Relaxed surfaces of ScSnHg2 (I4/mmm)

Miller indices refer to the conventional cell with roughly a = 4.3 Å, c = 9.3 Å. A slab's termination, or an adsorbate's site, needn't be the most stable one. Unless it was free, the lattice is the bulk crystal's, which may come from another functional.

A (112) slab (12 Hg, 6 Sc and 6 Sn atoms), relaxed in r2SCAN+rVV10:
24
Lattice="5.6608 0 0 0 6.0544 0 0 0 27.6899" pbc="T T F"
Hg 2.996 1.467 7.306
Sn 0.33 3.027 7.322
Hg 2.996 4.588 7.306
Sc 5.613 0 7.704
Sc 4.062 3.027 9.915
Hg 1.246 1.525 9.97
Hg 1.246 4.529 9.97
Sn 4.039 0 10.153
Sn 2.43 3.027 12.478
Sc 2.349 0 12.632
Hg 5.248 1.526 12.57
Hg 5.248 4.529 12.57
Hg 3.641 1.501 15.12
Sc 0.878 3.027 15.058
Hg 3.641 4.553 15.12
Sn 0.798 0 15.212
Sn 4.849 3.027 17.537
Hg 1.982 1.502 17.72
Hg 1.982 4.552 17.72
Sc 4.826 0 17.774
Sc 3.275 3.027 19.986
Sn 2.897 0 20.368
Hg 0.231 1.56 20.384
Hg 0.231 4.494 20.384

A (001) slab (6 Hg, 3 Sc and 3 Sn atoms), relaxed in r2SCAN+rVV10 with the first 4 atoms held:
12
Lattice="4.2811 0 0 0 4.2811 0 0 0 26.8585" pbc="T T F"
Sn 0 0 12.233
Sc 2.141 2.141 12.233
Hg 2.141 0 14.625
Hg 0 2.141 14.625
Sn 2.141 2.141 7.334
Sc 0 0 7.602
Hg 2.141 0 9.818
Hg 0 2.141 9.818
Sn 2.141 2.141 16.875
Sc 0 0 17.252
Hg 2.141 0 19.509
Hg 0 2.141 19.509
